Relaxed structures from a DFT study of these cases:
- the sublimation Zn2(C14H25N2Si)2(Me)2(s) → Zn2(C14H25N2Si)2(Me)2(g) (C14H25N2Si has SMILES CC(C)C(C)(C)[Si](C)(C)[N-]Cc1ccccn1); molecular crystal, 2 formula units per primitive cell
- the sublimation 1/2 Zn2(C14H25N2Si)2(Me)2(s) → ZnC15H28N2Si(g) (C14H25N2Si has SMILES CC(C)C(C)(C)[Si](C)(C)[N-]Cc1ccccn1); molecular crystal, 2 formula units per primitive cell
- solid Zn2(C14H25N2Si)2(Me)2 (C14H25N2Si has SMILES CC(C)C(C)(C)[Si](C)(C)[N-]Cc1ccccn1); molecular crystal, 2 formula units per primitive cell
- gaseous Zn2(C14H25N2Si)2(Me)2 (C14H25N2Si has SMILES CC(C)C(C)(C)[Si](C)(C)[N-]Cc1ccccn1); 2 formula units per primitive cell
- gaseous ZnC15H28N2Si, the monomer of Zn2(C14H25N2Si)2(Me)2 (C14H25N2Si has SMILES CC(C)C(C)(C)[Si](C)(C)[N-]Cc1ccccn1); 2 formula units per primitive cell

They can include metastable forms, forms that only their symmetry keeps from distorting, and reference structures, such as a clean host or a free molecule. Many lattices were held, and may come from another functional.

The crystal (ZnC15H28N2Si), relaxed in rev-vdW-DF2 with the lattice free:
{"group": "P2_1/c", "cell": {"a": 9.217, "b": 9.745, "c": 18.604, "beta": 107.97}, "sites": [["C", "4e", 0.0578, 0.0296, 0.7925], ["C", "4e", 0.062, 0.7327, 0.9405], ["C", "4e", 0.0633, 0.5894, 0.9355], ["C", "4e", 0.0769, 0.185, 0.1031], ["C", "4e", 0.0884, 0.7478, 0.1353], ["C", "4e", 0.1959, 0.518, 0.9724], ["C", "4e", 0.2816, 0.6639, 0.8046], ["C", "4e", 0.2913, 0.5482, 0.7494], ["C", "4e", 0.2946, 0.0904, 0.2898], ["C", "4e", 0.3069, 0.141, 0.9782], ["C", "4e", 0.3147, 0.7332, 0.0178], ["C", "4e", 0.325, 0.5914, 0.0138], ["C", "4e", 0.4133, 0.0625, 0.7058], ["C", "4e", 0.4395, 0.5708, 0.7268], ["C", "4e", 0.4551, 0.0276, 0.1656], ["H", "4e", 0.0032, 0.7358, 0.0793], ["H", "4e", 0.0351, 0.0658, 0.734], ["H", "4e", 0.0396, 0.0352, 0.5974], ["H", "4e", 0.052, 0.6844, 0.1756], ["H", "4e", 0.0825, 0.5813, 0.2932], ["H", "4e", 0.09, 0.2056, 0.1636], ["H", "4e", 0.163, 0.0799, 0.8275], ["H", "4e", 0.1733, 0.6616, 0.818], ["H", "4e", 0.1783, 0.2344, 0.0938], ["H", "4e", 0.187, 0.109, 0.3027], ["H", "4e", 0.1977, 0.7063, 0.1325], ["H", "4e", 0.1999, 0.0938, 0.4689], ["H", "4e", 0.2691, 0.2054, 0.927], ["H", "4e", 0.2929, 0.7339, 0.2817], ["H", "4e", 0.3132, 0.1782, 0.2564], ["H", "4e", 0.314, 0.0878, 0.7246], ["H", "4e", 0.3538, 0.2096, 0.0272], ["H", "4e", 0.3581, 0.0199, 0.1136], ["H", "4e", 0.373, 0.6539, 0.8592], ["H", "4e", 0.3865, 0.0927, 0.3446], ["H", "4e", 0.395, 0.5427, 0.1827], ["H", "4e", 0.4029, 0.0778, 0.9732], ["H", "4e", 0.4119, 0.7049, 0.5501], ["H", "4e", 0.4126, 0.1326, 0.6593], ["H", "4e", 0.4316, 0.5394, 0.0433], ["H", "4e", 0.4323, 0.6767, 0.7038], ["H", "4e", 0.4395, 0.5067, 0.3489], ["H", "4e", 0.4614, 0.135, 0.185], ["N", "4e", 0.0698, 0.0379, 0.0856], ["N", "4e", 0.1856, 0.6981, 0.4821], ["Si", "4e", 0.1025, 0.567, 0.666], ["Zn", "4e", 0.1473, 0.0128, 0.99]]}

A free molecule (30 C, 56 H, 4 N, 2 Si and 2 Zn atoms), relaxed in rev-vdW-DF2:
94
pbc="F F F"
H 3.765 -4.024 2.827
H -3.765 4.024 -2.827
H 1.5 -5.107 2.581
H -1.5 5.107 -2.581
H 4.22 -1.889 1.596
H -4.22 1.889 -1.596
H -0.214 -3.962 1.149
H 0.214 3.962 -1.149
H 3.279 4.877 -3.073
H 3.098 3.924 -4.56
H 4.537 3.714 -3.531
H 4.181 2.978 -1.071
H 2.64 2.236 -0.569
H 2.744 3.987 -0.848
H -3.279 -4.877 3.073
H -3.098 -3.924 4.56
H -4.537 -3.714 3.531
H -4.181 -2.978 1.071
H -2.64 -2.236 0.569
H -2.744 -3.987 0.848
H 3.664 1.827 -5.204
H 1.889 1.781 -5.072
H 2.83 0.271 -5.106
H 5.14 1.519 -3.261
H 4.549 -0.15 -3.244
H 4.549 0.807 -1.745
H -3.664 -1.827 5.204
H -1.889 -1.781 5.072
H -2.83 -0.271 5.106
H -5.14 -1.519 3.261
H -4.549 0.15 3.244
H -4.549 -0.807 1.745
H 1.636 3.013 -2.796
H -1.636 -3.013 2.796
H 2.939 0.189 0.612
H 3.338 -0.827 -0.764
H -2.939 -0.189 -0.612
H -3.338 0.827 0.764
H 1.277 -2.321 -2.872
H 2.133 -1.639 -4.271
H 3.012 -1.955 -2.764
H -0.906 0.197 -2.842
H -0.055 0.337 -4.389
H -0.181 1.753 -3.325
H -1.277 2.321 2.872
H -2.133 1.639 4.271
H -3.012 1.955 2.764
H 0.906 -0.197 2.842
H 0.055 -0.337 4.389
H 0.181 -1.753 3.325
H -1.407 -3.403 -1.575
H -1.015 -2.242 -2.858
H -2.476 -2.025 -1.879
H 1.407 3.403 1.575
H 1.015 2.242 2.858
H 2.476 2.025 1.879
C 2.994 -3.568 2.203
C -2.994 3.568 -2.203
C 1.738 -4.171 2.073
C -1.738 4.171 -2.073
C 3.248 -2.384 1.523
C -3.248 2.384 -1.523
C 0.787 -3.544 1.282
C -0.787 3.544 -1.282
C 2.244 -1.816 0.728
C -2.244 1.816 -0.728
N 1.034 -2.388 0.638
N -1.034 2.388 -0.638
C 3.447 3.883 -3.519
C 3.088 3.004 -1.212
C -3.447 -3.883 3.519
C -3.088 -3.004 1.212
C 2.82 1.303 -4.724
C 4.369 0.854 -2.829
C -2.82 -1.303 4.724
C -4.369 -0.854 2.829
C 2.721 2.812 -2.687
C -2.721 -2.812 2.687
C 2.502 -0.56 -0.083
C -2.502 0.56 0.083
C 2.052 -1.599 -3.174
C -0.04 0.661 -3.336
C -2.052 1.599 3.174
C 0.04 -0.661 3.336
C 2.953 1.347 -3.184
C -2.953 -1.347 3.184
C -1.416 -2.33 -1.835
C 1.416 2.33 1.835
N 1.34 -0.026 -0.799
N -1.34 0.026 0.799
Si 1.583 0.125 -2.534
Si -1.583 -0.125 2.534
Zn -0.354 -1.302 -0.507
Zn 0.354 1.302 0.507

A free molecule (30 C, 56 H, 4 N, 2 Si and 2 Zn atoms), relaxed in rev-vdW-DF2:
94
pbc="F F F"
H -4.206 3.86 -1.832
H 3.153 -4.673 3.169
H -5.421 1.84 -0.938
H 4.771 -2.787 2.727
H -1.726 4.022 -1.493
H 0.953 -4.674 1.963
H -4.084 0.073 0.242
H 4.068 -0.96 1.167
H 3.982 5.09 -0.423
H 4.722 3.538 0.006
H 4.59 4.833 1.224
H 2.223 5.746 1.746
H 0.775 4.794 1.38
H 1.653 5.624 0.071
H -5.74 -2.542 -1.775
H -5.086 -2.548 -3.426
H -4.941 -3.997 -2.399
H -2.601 -2.349 0.143
H -4.375 -2.247 0.199
H -3.599 -3.796 -0.162
H 3.645 1.278 0.768
H 3.756 1 2.532
H 4.78 2.222 1.765
H 3.972 4.071 3.26
H 3.062 2.835 4.143
H 2.236 4.301 3.581
H -3.297 -3.456 -4.47
H -2.932 -1.717 -4.376
H -1.637 -2.892 -4.704
H -2.892 -4.988 -2.599
H -1.175 -4.715 -2.938
H -1.783 -4.571 -1.275
H 2.294 3.278 -0.092
H -3.593 -1.273 -1.926
H 0.354 2.1 -1.248
H 0.107 3.22 0.073
H -0.711 -3.213 0.757
H 0.272 -3.682 -0.628
H -1.168 2.238 3.281
H -0.011 3.472 3.834
H -0.808 3.64 2.255
H 0.373 0.072 3.801
H 1.893 0.851 4.292
H 1.894 -0.376 3.008
H 1.581 -1.896 -3.122
H 0.489 -2.748 -4.237
H 1.023 -3.538 -2.743
H -0.252 0.62 -2.731
H -1.073 -0.17 -4.086
H -2.017 0.353 -2.675
H -2.581 -1.814 2.433
H -1.913 -0.478 3.387
H -0.915 -1.902 3.041
H 3.606 -0.08 -1.928
H 2.224 0.42 -2.915
H 2.899 1.534 -1.709
C -3.663 3.067 -1.314
C 2.897 -3.868 2.476
C -4.342 1.948 -0.822
C 3.796 -2.823 2.24
C -2.289 3.16 -1.127
C 1.678 -3.87 1.813
C -3.609 0.968 -0.168
C 3.414 -1.809 1.373
C -1.615 2.131 -0.458
C 1.37 -2.826 0.93
N -2.276 1.057 0.001
N 2.22 -1.801 0.749
C 4.075 4.343 0.381
C 1.776 5.059 1.009
C -4.902 -2.895 -2.399
C -3.524 -2.709 -0.33
C 3.773 1.772 1.747
C 2.996 3.553 3.31
C -2.554 -2.719 -4.119
C -2.022 -4.362 -2.328
C 2.678 3.837 0.782
C -3.572 -2.378 -1.824
C -0.115 2.182 -0.242
C 0.108 -2.854 0.098
C -0.36 2.913 2.95
C 1.329 0.468 3.426
C 0.712 -2.572 -3.174
C -1.057 -0.085 -2.988
C 2.681 2.835 1.984
C -2.307 -2.872 -2.6
C -1.668 -1.221 2.609
C 2.652 0.476 -1.901
N 0.42 1.171 0.678
N -0.223 -1.59 -0.563
Si 1.012 1.85 2.184
Si -0.734 -1.784 -2.234
Zn -1.016 -0.335 0.959
Zn 1.452 -0.265 -0.504

A free molecule (15 C, 28 H, 2 N, 1 Si and 1 Zn atoms), relaxed in rev-vdW-DF2:
47
pbc="F F F"
H 4.981 1.097 3.719
H 3.723 -0.297 5.401
H 4.074 1.289 1.39
H 1.614 -1.44 4.661
H 1.59 1.189 0.246
H 2.576 -0.171 -0.291
H -1.496 -2.18 3.818
H -0.631 -3.623 3.243
H -2.066 -3.041 2.369
H -3.77 2.654 -0.764
H -3.747 1.773 -2.304
H -2.613 3.117 -2.025
H -0.932 2.921 -0.04
H -0.676 1.334 0.748
H -2.182 2.246 1.021
H -2.177 1.125 -3.81
H -2.678 -0.379 -3
H -1.151 -0.313 -3.913
H -0.509 2.666 -2.798
H 0.639 1.37 -3.173
H 0.621 2.093 -1.552
H -2.662 0.427 -0.535
H 1.58 -2.356 -2.202
H 0.698 -1.588 -3.54
H 1.934 -0.674 -2.653
H -0.983 -3.162 -0.717
H -1.907 -2.489 -2.079
H -2.274 -1.978 -0.416
C 4.059 0.585 3.439
C 3.364 -0.189 4.377
C 3.559 0.693 2.147
C 2.199 -0.822 3.975
C 2.377 0.022 1.812
N 1.72 -0.718 2.719
N 0.585 -0.699 0.273
Zn -0.022 -1.598 1.822
C 1.771 0.102 0.429
C -1.167 -2.718 2.914
C -3.109 2.255 -1.55
C -1.422 1.983 0.268
C -1.809 0.256 -3.237
C -0.021 1.765 -2.384
C -2.086 1.288 -0.93
C 1.123 -1.412 -2.54
C -1.456 -2.245 -1.104
C -1.061 0.709 -1.963
Si -0.177 -0.871 -1.272

A free molecule (15 C, 28 H, 2 N, 1 Si and 1 Zn atoms), relaxed in rev-vdW-DF2:
47
pbc="F F F"
H -1.263 -4.035 4.626
H -3.651 -3.738 3.876
H 0.57 -3.018 3.25
H -4.087 -2.433 1.776
H 0.812 -0.861 1.598
H 0.989 -2.354 0.677
H -4.549 -1.387 -1.192
H -3.795 -0.153 -2.228
H -4.401 0.288 -0.616
H -1.141 3.185 0.467
H -1.145 1.856 -0.705
H -0.345 3.398 -1.104
H 1.781 4.114 0.301
H 2.37 3.028 1.583
H 0.788 3.814 1.739
H 2.789 3.104 -1.491
H 1.316 2.707 -2.412
H 2.765 1.693 -2.561
H 3.575 1.735 0.394
H 3.58 0.264 -0.586
H 2.699 0.295 0.959
H 0.491 1.436 1.111
H 1.565 -2.211 -2.552
H 2.802 -0.938 -2.671
H 2.628 -1.868 -1.169
H -0.724 -0.634 -3.327
H 0.396 0.689 -3.712
H -1.053 1.01 -2.736
C -1.495 -3.474 3.719
C -2.824 -3.312 3.307
C -0.478 -2.912 2.958
C -3.071 -2.593 2.148
C -0.803 -2.2 1.798
N -2.081 -2.051 1.412
N -0.285 -0.904 -0.24
Zn -2.167 -0.913 -0.407
C 0.251 -1.556 0.927
C -3.892 -0.503 -1.19
C -0.534 2.673 -0.296
C 1.477 3.339 1.023
C 2.155 2.272 -1.847
C 2.949 0.889 0.063
C 0.773 2.163 0.324
C 2.066 -1.403 -1.994
C -0.255 0.278 -2.923
C 1.688 1.384 -0.677
Si 0.765 -0.163 -1.399
